Computed properties of CaAg3Si2 (Cmmm)

This crystal was modelled from CaAg3Ga2 (Cmmm; itself a constructed crystal) by replacing Ga by Si.

How was it computed?
r2SCAN: meta-GGA DFT (our DFT code), gave the structure
HSE06: hybrid DFT (our DFT code), relaxed for itself

Computing times, on virtual CPUs of a shared AMD EPYC server
Method | k-points | One run
r2SCAN (our DFT code) | 8×8×8 | 53 s on 1 CPU
r2SCAN+D3(BJ)-ATM (our DFT code) | 8×8×8 | 34 s on 1 CPU
HSE06 (our DFT code) | 7×7×7 | 52 s on 4 CPUs
HSEsol+SOC (our DFT code) | 7×7×7 | 2.2 min on 16 CPUs
One run is the wall time to compute the 6-atom cell from scratch, at fixed geometry with those k-points, plus any analysis of its bands, orbitals and charges, which differs between methods.

The plasma energy is the unscreened one, from the bands' slopes on the Fermi surface, which was sampled on a fine grid of its own, and not on the k-mesh. It is not the plasmon's energy, which is shifted by transitions between bands. Among metals that have been measured, Drude fits to optical data mostly come within 10% of such values for simple and noble metals. They are up to about 40% lower for transition metals and their compounds, and lower still for strongly correlated ones. The mean over directions is a root mean square. The product ρλ of resistivity and mean free path follows from the Fermi surface alone, which was sampled on a fine grid of its own, and not on the k-mesh. It assumes one mean free path λ for all electrons, and gives neither ρ nor λ by itself. The smaller it is, the less resistivity a thin film's or wire's surfaces add. As a guide to real films it is rough: among metals that have been measured, fits to resistivity against thickness match it for some, and are larger for most, at times tenfold. The mean over directions is a harmonic one. HSE06 tends to make a metal's bands too wide and its moments too large, so a GGA is often nearer to measurement.

Where are the atoms?
data_CaAg3Si2
_symmetry_space_group_name_H-M 'Cmmm'
_symmetry_Int_Tables_number 65
_cell_length_a 5.294
_cell_length_b 9.603
_cell_length_c 4.406
_cell_angle_alpha 90
_cell_angle_beta 90
_cell_angle_gamma 90
loop_
_atom_site_label
_atom_site_fract_x
_atom_site_fract_y
_atom_site_fract_z
Ca1 0 0 0
Si1 0.25 0.25 0.5
Ag1 0 0.5 0.5
Ag2 0 0.3238 0

What does the calculation predict?
Formation energy (eV/atom): r2SCAN gives −0.073, HSE06 gives −0.054
Volume per atom (Å³): r2SCAN gives 18.67, HSE06 gives 18.97
Drude plasma energy (mean over directions), in eV: r2SCAN gives 5.91
Resistivity times mean free path, ρλ (mean over directions), in 10⁻¹⁶ Ω m²: r2SCAN gives 13.5

It has no band gap in r2SCAN. It has none in HSE06 or HSEsol+SOC either. VdW-DF2 in the program VASP disagrees on the volume per atom, giving 21.25 Å³.

What is known of its stability?
At 0 K, PBEsol in the program VASP finds no imaginary vibration at the zone centre.